Relaxed structures: SrPbGe2O6

One point defect at a time was put into SrPbGe2O6: O vacancy (site 1 of 2); Ge vacancy; O interstitial. The perfect cell has 30 atoms. Its lattice was held, and the atoms relaxed.

A neutral O vacancy (site 1 of 2) in SrPbGe2O6 (P4/mmm), 30-atom cell, relaxed in PBEsol (Quantum ESPRESSO):
29
Lattice="5.4065 0 3.8284 0 5.4065 3.8284 -5.4065 -5.4065 3.8284" pbc="T T T"
Sr -0.048 -0.02 1.879
O 1.365 -1.298 3.612
O 1.328 1.243 3.687
O -4.161 -4.033 3.799
Ge 0.026 -2.676 3.834
O -1.301 -1.279 3.832
O -1.35 1.341 3.831
Ge -0.023 2.661 3.798
O 1.239 3.985 3.756
Ge -2.691 -0.005 3.889
Ge 2.682 -0.012 3.976
O 0.106 -2.598 5.701
O 5.302 2.6 5.713
O -0.033 2.679 5.703
Pb -2.683 -2.641 5.837
O -2.678 0.039 5.813
Sr -0.022 0.016 5.793
O 2.701 0.003 5.776
Pb 2.706 2.707 5.803
Pb -2.681 2.604 5.85
O -1.415 -4.153 7.444
O 3.992 4.092 7.5
O -1.28 -1.415 7.615
O 1.392 1.364 7.641
Ge 0.026 -2.686 7.654
O 1.357 -1.291 7.727
O -1.254 1.393 7.69
Ge -2.695 0.004 7.813
Sr 0.066 0.006 9.579

A neutral Ge vacancy in SrPbGe2O6 (P4/mmm), 30-atom cell, relaxed in PBEsol (Quantum ESPRESSO):
29
Lattice="5.4065 0 3.8284 0 5.4065 3.8284 -5.4065 -5.4065 3.8284" pbc="T T T"
Sr 0.16 -0.021 1.856
Pb -2.714 -3.004 2.53
O 0.868 4.023 3.547
O -1.504 -1.432 3.596
O 1.752 1.517 3.619
Ge 2.675 -0.159 3.906
O -0.981 1.064 3.928
Ge -0.333 2.732 3.852
O 1.008 -1.005 4.023
O -4.034 -3.68 4.209
Pb 2.533 2.681 5.41
O -2.76 0.325 5.656
O 2.718 0.445 5.703
O 0.351 2.708 5.694
O 0.408 -2.875 5.775
O 4.74 2.63 5.787
Pb -2.989 -2.193 5.863
Sr -0.151 -0.064 5.893
O 2.727 4.761 5.952
O -1.105 -4.553 7.477
O -1.363 -1.67 7.508
O 1.859 1.905 7.53
Ge -0.201 -3 7.554
O 1.348 -0.953 7.584
Ge 2.741 0.223 7.599
O -1.026 1.478 7.606
Ge 0.215 2.78 7.672
O 3.674 3.733 8.378
Sr -0.271 -0.139 9.294

A neutral O interstitial in SrPbGe2O6 (P4/mmm), 30-atom cell, relaxed in PBEsol (Quantum ESPRESSO):
31
Lattice="5.4065 0 3.8284 0 5.4065 3.8284 -5.4065 -5.4065 3.8284" pbc="T T T"
Sr 0.041 -0.075 1.914
O -0.008 2.627 1.918
O -4.155 -4.322 3.83
O -1.357 -1.368 3.828
Ge 2.68 -0.061 3.85
Ge -2.558 0.12 3.817
O 4.053 1.213 3.822
O -1.203 1.284 3.831
O 1.377 1.309 3.844
Ge 0.047 2.678 3.798
O 1.28 -1.283 3.861
O -0.024 -2.772 5.737
O -2.619 -0.046 5.745
Sr -0.012 0.001 5.693
O 2.769 -0.044 5.741
Pb -2.626 2.686 5.689
O 0.037 2.698 5.739
Pb 2.657 2.72 5.727
O 2.717 5.316 5.74
Pb -2.656 -2.755 5.799
O -4.012 -1.443 7.612
Ge -2.677 -0.037 7.635
O 1.502 1.55 7.636
Ge -0.115 -2.906 7.671
O 1.495 -2.063 7.652
O -1.292 -1.419 7.653
O 1.21 -0.665 7.668
O -1.275 1.261 7.654
Ge 0.004 2.68 7.681
O 4.078 4.01 7.656
Sr -0.054 -0.051 9.632
